Relaxed structures from a DFT study of SiMe2(NMe2)2 adsorbed on α-cristobalite SiO2(101) with 2.4 OSiMe3 and 2.4 OH per nm²

They can include metastable forms and reference structures, such as a clean host or a free molecule. Learned potentials proposed many of the starting structures, and made any amorphous part.

A slab (C18H66N2O64Si37), relaxed in r2SCAN+rVV10 with the first 40 atoms held:
187
Lattice="12.8567 0 0 -2.0524 12.6918 0 0 0 33" pbc="T T F"
H 7.08 2.814 5
H 3.353 5.987 5
H -0.375 9.16 5
H 8.755 12.333 5
H 1.73 0.184 5.474
H 10.859 3.357 5.474
H 7.132 6.53 5.474
H 3.405 9.703 5.474
O 5.86 1.102 6.332
O 2.133 4.275 6.332
O 11.262 7.448 6.332
O 7.535 10.621 6.332
Si 6.589 2.542 6.355
Si 2.862 5.715 6.355
Si -0.866 8.888 6.355
Si 8.264 12.061 6.355
Si 2.254 0.294 6.843
O 9.267 0.518 6.773
Si 11.383 3.467 6.843
O 5.539 3.691 6.773
Si 7.656 6.64 6.843
O 1.812 6.864 6.773
Si 3.929 9.813 6.843
O 10.941 10.037 6.773
O 0 2.816 6.898
O 9.129 5.989 6.898
O 5.402 9.162 6.898
O 1.675 12.335 6.898
Si 5.232 0.017 7.345
O 2.383 1.84 7.29
Si 1.505 3.19 7.345
O 11.512 5.013 7.29
Si 10.634 6.363 7.345
O 7.785 8.186 7.29
Si 6.907 9.536 7.345
O 4.058 11.358 7.29
O 7.806 2.577 7.414
O 4.078 5.75 7.414
O 0.351 8.923 7.414
O 9.48 12.096 7.414
Si 9.107 1.717 7.848
Si 5.377 4.895 7.837
Si 1.649 8.069 7.835
Si 10.775 11.235 7.845
O 10.407 2.675 7.864
O 6.682 5.845 7.865
O 2.957 9.016 7.864
O -0.773 12.186 7.867
O 5.28 0.651 8.834
O 10.658 7.004 8.828
O 6.959 10.148 8.848
O 1.51 3.794 8.86
O 8.948 1.097 9.329
O 5.169 4.299 9.318
O 1.439 7.474 9.315
O 10.55 10.613 9.318
O 2.173 11.348 10.135
O 6.022 8.141 10.232
Si 4.88 0.125 10.307
O 0.53 1.87 10.313
O 9.765 5.002 10.255
Si 10.339 6.511 10.331
Si 6.599 9.647 10.34
Si 1.175 3.348 10.388
O 7.443 3.816 10.586
O 3.709 6.967 10.563
O -0.079 10.033 10.617
Si 5.915 4.295 10.746
Si 2.204 7.512 10.732
O 11.147 0.567 10.772
Si 9.631 1.112 10.797
Si -1.579 10.62 10.759
O 3.771 1.089 10.979
O 9.216 7.462 11.004
O 5.465 10.596 10.996
O 0.128 4.354 11.105
Si 8.908 4.039 11.24
O 11.678 6.615 11.214
Si 5.162 7.197 11.228
Si 1.396 10.383 11.182
O 6.173 0.127 11.268
Si 12.643 0.857 11.337
O 2.529 3.371 11.278
O 2.239 9.014 11.344
O 7.879 9.701 11.318
O -1.478 12.124 11.343
O 9.633 2.612 11.396
O 5.904 5.776 11.41
O 8.765 0.137 11.748
O 5.131 3.26 11.694
O 1.417 6.554 11.747
Si 3.734 2.458 11.842
O 10.44 9.694 11.782
Si 0.014 5.762 11.892
Si 9.092 8.808 11.903
Si 5.355 11.961 11.862
O 1.331 11.077 12.647
O 8.828 4.672 12.73
O 5.055 7.847 12.713
H 0.943 11.958 12.688
O -0.156 1.529 12.789
H 8.479 5.564 12.814
H 4.751 8.758 12.782
H 0.044 8.708 13.205
H 9.354 11.727 13.321
O 3.558 2.079 13.399
O 8.832 8.39 13.426
O 5.099 11.579 13.405
H 6.254 1.902 13.468
O -0.257 5.649 13.476
H 12.508 1.049 13.647
H 4.206 5.187 13.766
H 1.345 4.105 13.935
H 11.308 8.481 13.912
H 7.937 1.712 13.958
H -1.299 11.629 13.99
H 10.225 0.061 14.15
H 2.489 7.118 14.12
C -0.482 8.428 14.12
C 6.9 1.569 14.28
H 11.1 2.445 14.276
H 5.54 4.192 14.349
C 9.007 12.067 14.302
C 4.521 4.518 14.57
H 7.259 5.855 14.586
H 2.12 12.461 14.636
H 0.992 2.591 14.718
Si 0.092 6.753 14.681
H 6.546 9.871 14.718
Si 4.614 12.468 14.735
Si 3.395 3.044 14.752
H 9.537 3.105 14.752
C 1.604 3.49 14.794
H 8.636 11.187 14.84
H 5.814 8.275 14.893
H -0.238 9.189 14.867
H 2.781 10.858 14.93
N 12.152 0.067 15.005
C 1.918 6.914 15.028
Si 8.272 8.09 14.957
C -1.52 11.967 15.006
H 6.741 2.231 15.134
C 10.536 2.845 15.116
H 8.956 5.669 15.057
C 8.054 6.261 15.217
C 6.631 8.913 15.233
C 2.893 11.917 15.176
H -0.685 12.581 15.349
H 11.023 3.779 15.425
H 4.55 5.108 15.49
H 2.353 6.041 15.511
H -1.579 11.074 15.641
H 1.314 4.034 15.694
H 2.056 7.767 15.699
H 10.504 8.376 16.049
H 6.74 12.379 15.997
H 11.01 6.074 16.1
N 10.434 1.884 16.208
C -0.77 6.185 16.235
C 9.491 8.74 16.208
H 9.521 9.828 16.213
H 2.717 12.04 16.247
C 5.699 12.135 16.203
C 3.842 2.121 16.306
H 7.735 6.106 16.253
H 6.501 9.092 16.303
H 3.249 1.216 16.439
H 4.895 1.849 16.362
Si 11.687 0.762 16.562
H -0.377 5.226 16.578
H 5.629 11.111 16.566
H 0.889 2.196 16.827
H 8.563 2.575 16.854
H 7.422 0.105 17.011
H -0.607 6.913 17.035
H 3.622 2.78 17.152
H 9.172 8.421 17.204
C 9.562 2.371 17.259
C 0.339 1.465 17.412
H 8.134 11.602 17.419
H 1.033 0.678 17.717
H 9.929 3.308 17.705
C 9.018 12.146 17.751
H 9.818 11.42 17.921
H 9.453 1.633 18.054
H 0 1.961 18.327
H 8.791 12.587 18.725

A slab (C18H66N2O64Si37), relaxed in r2SCAN+rVV10 with the first 40 atoms held:
187
Lattice="12.8567 0 0 -2.0524 12.6918 0 0 0 33" pbc="T T F"
H 7.08 2.814 5
H 3.353 5.987 5
H -0.375 9.16 5
H 8.755 12.333 5
H 1.73 0.184 5.474
H 10.859 3.357 5.474
H 7.132 6.53 5.474
H 3.405 9.703 5.474
O 5.86 1.102 6.332
O 2.133 4.275 6.332
O 11.262 7.448 6.332
O 7.535 10.621 6.332
Si 6.589 2.542 6.355
Si 2.862 5.715 6.355
Si -0.866 8.888 6.355
Si 8.264 12.061 6.355
Si 2.254 0.294 6.843
O 9.267 0.518 6.773
Si 11.383 3.467 6.843
O 5.539 3.691 6.773
Si 7.656 6.64 6.843
O 1.812 6.864 6.773
Si 3.929 9.813 6.843
O 10.941 10.037 6.773
O 0 2.816 6.898
O 9.129 5.989 6.898
O 5.402 9.162 6.898
O 1.675 12.335 6.898
Si 5.232 0.017 7.345
O 2.383 1.84 7.29
Si 1.505 3.19 7.345
O 11.512 5.013 7.29
Si 10.634 6.363 7.345
O 7.785 8.186 7.29
Si 6.907 9.536 7.345
O 4.058 11.358 7.29
O 7.806 2.577 7.414
O 4.078 5.75 7.414
O 0.351 8.923 7.414
O 9.48 12.096 7.414
Si 9.105 1.72 7.838
Si 5.379 4.894 7.841
Si 1.648 8.066 7.838
O 10.41 2.671 7.865
O 6.681 5.848 7.865
O 2.955 9.016 7.866
Si 10.778 11.234 7.851
O -0.774 12.19 7.866
O 5.247 0.632 8.843
O 1.516 3.81 8.849
O 10.693 7.004 8.824
O 6.925 10.159 8.845
O 8.905 1.113 9.316
O 5.205 4.287 9.323
O 1.434 7.458 9.313
O 10.585 10.63 9.337
O 9.703 5.011 10.188
O 5.896 8.204 10.229
Si 4.872 0.164 10.344
O 0.566 1.852 10.28
Si 10.298 6.511 10.307
Si 6.532 9.686 10.341
O 2.165 11.381 10.265
Si 1.172 3.35 10.363
O 11.149 0.574 10.637
O 3.663 6.889 10.624
O 7.438 3.782 10.696
Si 2.171 7.487 10.747
O -0.085 10.062 10.735
Si 9.64 1.131 10.752
Si 5.919 4.312 10.77
Si -1.599 10.622 10.808
O 9.161 7.484 10.909
O 3.775 1.151 11
O 5.442 10.672 11.014
O 0.078 4.326 11.059
Si 8.938 4.045 11.242
Si 5.123 7.202 11.241
O 6.195 0.223 11.263
Si 12.612 0.855 11.268
O 9.715 2.634 11.35
O 2.497 3.414 11.281
O 11.593 6.573 11.262
O 2.256 8.993 11.331
O 7.823 9.708 11.302
Si 1.408 10.37 11.283
O 5.945 5.817 11.374
O -1.529 12.131 11.406
O 8.801 0.182 11.741
O 5.088 3.333 11.736
O 1.332 6.565 11.759
O 10.388 9.665 11.775
Si 3.702 2.51 11.873
Si -0.04 5.722 11.883
Si 9.026 8.791 11.861
Si 5.365 12.048 11.871
O 8.994 4.679 12.732
O 5.046 7.826 12.736
O 12.55 1.482 12.763
H 4.672 8.707 12.838
O 1.408 10.935 12.8
H 12.142 2.346 12.879
H 8.547 5.516 12.889
H 0.877 11.705 13.026
O 8.728 8.281 13.349
H 6.348 2.097 13.435
O 3.464 2.155 13.425
O -0.285 5.465 13.449
O 5.122 11.735 13.427
H 3.454 5.285 13.472
H -0.19 8.597 13.555
H 9.216 12.081 13.571
H 8.066 1.904 13.79
H 10.986 8.148 13.864
H 5.018 4.643 13.984
H 6.729 6.012 13.968
H 9.814 10.53 14.141
H 1.298 0.195 14.217
C 7.059 1.782 14.201
H 6.382 9.875 14.21
H 0.861 3.724 14.311
C 3.984 4.797 14.296
C -0.87 8.154 14.289
H 10.472 1.257 14.509
C 9.309 11.446 14.454
H 4.334 0.041 14.684
Si 6.819 0.012 14.744
Si 3.233 3.155 14.746
H 2.122 7.105 14.666
C 7.341 6.255 14.84
Si -0.267 6.47 14.786
Si 7.948 8.015 14.795
H 8.304 11.178 14.783
H 8.134 5.513 14.942
H -0.417 11.273 14.867
H 6.98 2.479 15.038
H 11.285 2.749 15.013
C 6.515 9.176 15.035
C 1.417 3.219 15.099
H 3.995 5.493 15.136
H 2.922 11.154 15.131
C -0.758 12.28 15.127
H 1.005 2.216 15.218
H 5.582 8.625 15.161
H -0.883 8.816 15.16
C 3.049 12.23 15.271
C 10.798 1.831 15.376
C 1.451 6.746 15.449
H 10.526 5.42 15.678
H 6.688 6.148 15.712
H 2.017 0.017 15.824
Si 10.346 12.229 15.791
H 9.902 2.143 15.93
H 1.9 5.87 15.911
H 6.685 9.766 15.936
H 6.969 12.415 15.909
H 1.242 3.759 16.032
C 11.537 5.604 16.05
H 10.002 7.606 16.132
N 11.671 1.044 16.218
H 5.13 2.315 16.158
H 1.389 7.531 16.209
C 9.142 8.267 16.192
H 9.5 9.297 16.247
C 5.914 12.397 16.18
C 4.067 2.513 16.282
H 11.976 4.633 16.285
H 2.881 12.459 16.324
H 3.59 1.61 16.664
H 5.697 11.459 16.691
H 7.804 0.514 16.901
H 3.96 3.287 17.048
H 11.464 6.169 16.982
H 8.619 8.043 17.128
H -0.464 10.658 17.087
H -0.354 2.674 17.288
N 10.409 11.324 17.264
C 11.999 1.714 17.458
C -1.314 10.581 17.764
H 8.439 11.843 17.757
H 11.302 9.514 17.886
H 11.092 1.919 18.046
H 12.66 1.09 18.063
C 9.277 11.275 18.164
H 8.943 10.243 18.336
H -0.996 10.956 18.748
H 9.528 11.704 19.145

A slab (C18H66N2O64Si37), relaxed in r2SCAN+rVV10 with the first 40 atoms held:
187
Lattice="12.8567 0 0 -2.0524 12.6918 0 0 0 33" pbc="T T F"
H 7.08 2.814 5
H 3.353 5.987 5
H -0.375 9.16 5
H 8.755 12.333 5
H 1.73 0.184 5.474
H 10.859 3.357 5.474
H 7.132 6.53 5.474
H 3.405 9.703 5.474
O 5.86 1.102 6.332
O 2.133 4.275 6.332
O 11.262 7.448 6.332
O 7.535 10.621 6.332
Si 6.589 2.542 6.355
Si 2.862 5.715 6.355
Si -0.866 8.888 6.355
Si 8.264 12.061 6.355
Si 2.254 0.294 6.843
O 9.267 0.518 6.773
Si 11.383 3.467 6.843
O 5.539 3.691 6.773
Si 7.656 6.64 6.843
O 1.812 6.864 6.773
Si 3.929 9.813 6.843
O 10.941 10.037 6.773
O 0 2.816 6.898
O 9.129 5.989 6.898
O 5.402 9.162 6.898
O 1.675 12.335 6.898
Si 5.232 0.017 7.345
O 2.383 1.84 7.29
Si 1.505 3.19 7.345
O 11.512 5.013 7.29
Si 10.634 6.363 7.345
O 7.785 8.186 7.29
Si 6.907 9.536 7.345
O 4.058 11.358 7.29
O 7.806 2.577 7.414
O 4.078 5.75 7.414
O 0.351 8.923 7.414
O 9.48 12.096 7.414
Si 9.109 1.719 7.843
Si 5.378 4.896 7.838
Si 1.648 8.066 7.839
Si 10.775 11.234 7.849
O 10.408 2.677 7.864
O 6.682 5.847 7.865
O 2.955 9.017 7.865
O -0.774 12.186 7.867
O 5.252 0.648 8.837
O 10.669 7.004 8.828
O 6.923 10.164 8.841
O 1.519 3.795 8.851
O 8.959 1.101 9.324
O 5.182 4.301 9.321
O 1.447 7.464 9.32
O 10.554 10.62 9.326
O 9.723 5.03 10.248
O 5.955 8.187 10.243
O 2.14 11.379 10.195
Si 4.85 0.159 10.324
O 0.538 1.871 10.328
Si 10.312 6.533 10.329
Si 6.55 9.687 10.337
Si 1.163 3.36 10.372
O 7.436 3.8 10.637
O 3.685 6.936 10.63
O -0.095 10.021 10.652
O 11.156 0.57 10.786
Si 9.647 1.134 10.787
Si 5.915 4.31 10.757
Si 2.183 7.507 10.754
Si -1.592 10.619 10.778
O 3.751 1.138 10.993
O 0.092 4.381 11.02
O 9.183 7.505 10.959
O 5.436 10.65 11.01
Si 1.38 10.376 11.218
O 6.157 0.19 11.265
O 2.501 3.423 11.278
Si 8.912 4.052 11.255
O 11.628 6.624 11.251
Si 5.15 7.208 11.252
O 2.245 9.017 11.338
O 7.847 9.749 11.287
Si 12.655 0.855 11.35
O 9.672 2.638 11.374
O 5.932 5.802 11.396
O -1.471 12.123 11.361
O 8.762 0.181 11.74
O 5.101 3.305 11.711
O 1.361 6.582 11.777
O 10.401 9.708 11.794
Si 3.701 2.508 11.854
Si -0.022 5.746 11.876
Si 9.04 8.835 11.875
Si 5.34 12.028 11.86
O 5.086 7.845 12.745
O 1.316 11.011 12.709
O -0.136 1.532 12.803
O 8.874 4.67 12.753
H 4.747 8.742 12.831
H 0.838 11.841 12.807
H 8.411 5.503 12.879
H 8.729 12.314 13.315
O 3.481 2.165 13.413
H 3.428 5.319 13.423
O -0.282 5.478 13.436
O 8.716 8.395 13.379
O 5.09 11.703 13.416
H 6.322 2.111 13.464
H -0.164 8.564 13.517
H 12.475 1.089 13.651
H 8.033 1.839 13.777
H 11.006 8.133 13.797
H 4.996 4.687 13.937
H 10.414 1.829 14.051
C 7.033 1.748 14.208
H 0.823 3.637 14.194
C 3.96 4.837 14.248
H 6.754 6.107 14.178
H 9.779 11.211 14.227
C -0.863 8.148 14.25
C 9.009 11.979 14.318
H 6.422 9.997 14.363
H 4.225 0.133 14.484
H -0.866 12.336 14.572
Si 3.216 3.192 14.705
H 2.108 7.094 14.738
Si 4.643 12.672 14.703
Si -0.284 6.465 14.775
H 8.115 11.519 14.757
Si 8.011 8.126 14.856
H 2.707 11.208 14.944
C 1.391 3.188 15.007
H 8.266 5.62 14.983
C 7.458 6.353 14.978
N 11.577 0.42 15.104
C 10.659 1.569 15.084
H 1.062 2.151 15.096
H 6.996 2.427 15.063
H 3.966 5.534 15.087
H 5.607 8.617 15.091
H -0.901 8.842 15.092
C 6.522 9.211 15.112
H 0.084 10.943 15.105
C 2.88 12.274 15.101
C -0.448 11.835 15.449
H 11.146 2.439 15.525
C 1.415 6.72 15.496
H 9.719 1.383 15.618
H 10.475 5.438 15.612
H 1.138 3.7 15.937
H 1.848 5.83 15.948
H 6.907 6.236 15.917
H 0.296 12.506 15.901
C 11.482 5.59 16.007
H 9.711 9.482 16.058
H 6.585 9.693 16.088
H 6.676 12.149 16.089
H 2.672 12.501 16.148
H 5.105 2.397 16.156
H 11.905 4.604 16.213
H 10.069 7.763 16.197
C 9.262 8.493 16.182
C 5.606 12.257 16.242
C 4.037 2.581 16.264
H 1.337 7.486 16.275
N -1.504 11.468 16.38
H 3.569 1.674 16.65
H 5.235 11.341 16.704
Si 10.127 12.645 16.694
H 7.506 0.379 16.959
H 3.91 3.361 17.022
H 11.407 6.124 16.957
H -0.495 9.772 17.095
H 8.768 8.463 17.158
H 0.94 1.77 17.285
H 8.341 10.995 17.323
C -0.985 10.674 17.481
C -0.034 1.432 17.64
H 12.146 2.29 17.629
C 8.803 11.878 17.765
H 8.015 12.608 17.963
H 11.066 10.352 18.14
H -0.237 11.217 18.083
H 0.083 1.129 18.684
H 9.214 11.589 18.736

A slab (C18H66N2O64Si37), relaxed in r2SCAN+rVV10 with the first 40 atoms held:
187
Lattice="12.8567 0 0 -2.0524 12.6918 0 0 0 33" pbc="T T F"
H 7.08 2.814 5
H 3.353 5.987 5
H -0.375 9.16 5
H 8.755 12.333 5
H 1.73 0.184 5.474
H 10.859 3.357 5.474
H 7.132 6.53 5.474
H 3.405 9.703 5.474
O 5.86 1.102 6.332
O 2.133 4.275 6.332
O 11.262 7.448 6.332
O 7.535 10.621 6.332
Si 6.589 2.542 6.355
Si 2.862 5.715 6.355
Si -0.866 8.888 6.355
Si 8.264 12.061 6.355
Si 2.254 0.294 6.843
O 9.267 0.518 6.773
Si 11.383 3.467 6.843
O 5.539 3.691 6.773
Si 7.656 6.64 6.843
O 1.812 6.864 6.773
Si 3.929 9.813 6.843
O 10.941 10.037 6.773
O 0 2.816 6.898
O 9.129 5.989 6.898
O 5.402 9.162 6.898
O 1.675 12.335 6.898
Si 5.232 0.017 7.345
O 2.383 1.84 7.29
Si 1.505 3.19 7.345
O 11.512 5.013 7.29
Si 10.634 6.363 7.345
O 7.785 8.186 7.29
Si 6.907 9.536 7.345
O 4.058 11.358 7.29
O 7.806 2.577 7.414
O 4.078 5.75 7.414
O 0.351 8.923 7.414
O 9.48 12.096 7.414
Si 9.109 1.719 7.843
Si 5.378 4.896 7.838
Si 1.649 8.066 7.839
Si 10.775 11.234 7.848
O 10.408 2.677 7.864
O 6.682 5.847 7.865
O 2.955 9.017 7.865
O -0.774 12.186 7.867
O 5.255 0.649 8.837
O 10.671 7.004 8.828
O 6.926 10.162 8.842
O 1.52 3.795 8.851
O 8.958 1.101 9.324
O 5.182 4.301 9.321
O 1.45 7.462 9.319
O 10.555 10.621 9.326
O 9.708 5.038 10.247
O 5.942 8.195 10.245
O 2.13 11.388 10.19
Si 4.845 0.165 10.322
O 0.528 1.881 10.327
Si 10.303 6.539 10.329
Si 6.545 9.691 10.339
Si 1.157 3.367 10.373
O 7.43 3.794 10.644
O 3.681 6.93 10.643
O -0.098 10.021 10.658
O 11.152 0.568 10.789
Si 9.644 1.138 10.786
Si 5.911 4.313 10.758
Si 2.182 7.511 10.755
Si -1.594 10.626 10.778
O 9.176 7.519 10.948
O 3.747 1.149 10.984
O 0.089 4.394 11.014
O 5.433 10.662 11.002
Si 1.379 10.38 11.214
O 6.147 0.193 11.272
O 2.491 3.427 11.286
Si 8.907 4.054 11.255
O 11.613 6.627 11.26
Si 5.148 7.21 11.257
O 2.251 9.025 11.327
O 7.835 9.752 11.3
Si 12.65 0.861 11.35
O 9.676 2.644 11.367
O 5.938 5.807 11.392
O -1.469 12.132 11.356
O 8.753 0.194 11.743
O 5.091 3.316 11.716
O 1.349 6.599 11.779
O 10.394 9.721 11.795
Si 3.694 2.513 11.855
Si -0.029 5.756 11.876
Si 9.037 8.841 11.876
Si 5.335 12.034 11.861
O 1.32 11.015 12.706
O -0.141 1.541 12.801
O 8.872 4.668 12.755
O 5.09 7.842 12.752
H 4.756 8.741 12.842
H 0.847 11.847 12.805
H 8.394 5.492 12.888
H 8.707 12.351 13.305
O 3.483 2.157 13.412
O -0.282 5.489 13.439
O 8.73 8.394 13.381
O 5.092 11.699 13.417
H 6.296 2.099 13.477
H 3.52 5.311 13.461
H -0.136 8.585 13.503
H 12.456 1.111 13.652
H 8.009 1.837 13.784
H 11.035 8.163 13.805
H 10.389 1.873 14.038
H 5.063 4.633 13.989
C 7.012 1.738 14.218
H 0.86 3.682 14.184
H 6.787 6.106 14.228
C -0.828 8.173 14.245
H 9.735 11.244 14.236
C 4.027 4.806 14.288
C 8.974 12.022 14.314
H 6.439 9.995 14.377
H 4.22 0.107 14.488
H -0.936 12.34 14.492
Si 3.236 3.175 14.716
H 2.15 7.092 14.67
H 8.071 11.577 14.748
Si 4.636 12.658 14.708
Si -0.248 6.488 14.768
Si 8.043 8.135 14.868
H 2.708 11.179 14.929
C 1.409 3.216 15
H 8.322 5.633 14.997
C 7.508 6.358 15.01
N 11.548 0.464 15.095
C 10.637 1.617 15.072
H 1.053 2.188 15.083
H 6.973 2.415 15.075
H 4.038 5.493 15.135
H 5.633 8.605 15.097
H -0.851 8.867 15.087
C 6.543 9.207 15.123
H 0.06 10.993 15.054
C 2.875 12.244 15.1
C 1.469 6.737 15.447
C -0.485 11.884 15.376
H 11.129 2.486 15.508
H 9.697 1.437 15.609
H 10.523 5.491 15.671
H 0.252 12.589 15.784
H 1.16 3.732 15.929
H 1.903 5.848 15.901
C 11.541 5.637 16.036
H 6.982 6.238 15.963
H 9.736 9.521 16.049
H 6.6 9.685 16.102
H 6.671 12.174 16.11
H 2.662 12.456 16.149
H 5.092 2.329 16.182
H 11.959 4.65 16.246
H 1.417 7.513 16.217
H 10.115 7.808 16.195
C 9.3 8.528 16.181
C 4.026 2.529 16.277
N -1.509 11.526 16.346
C 5.597 12.252 16.25
H 3.538 1.626 16.647
H 5.244 11.323 16.702
Si 10.115 12.69 16.677
H 7.467 0.364 16.971
H 3.901 3.303 17.041
H 11.496 6.186 16.98
H -0.458 9.858 17.067
H 8.813 8.498 17.161
H 0.913 1.829 17.27
H 8.344 11.027 17.306
C -0.948 10.762 17.447
C -0.055 1.48 17.626
H 12.115 2.329 17.622
C 8.807 11.904 17.756
H -0.191 11.327 18.016
H 8.019 12.629 17.974
H 11.126 10.444 18.136
H 0.068 1.175 18.67
H 9.232 11.602 18.716
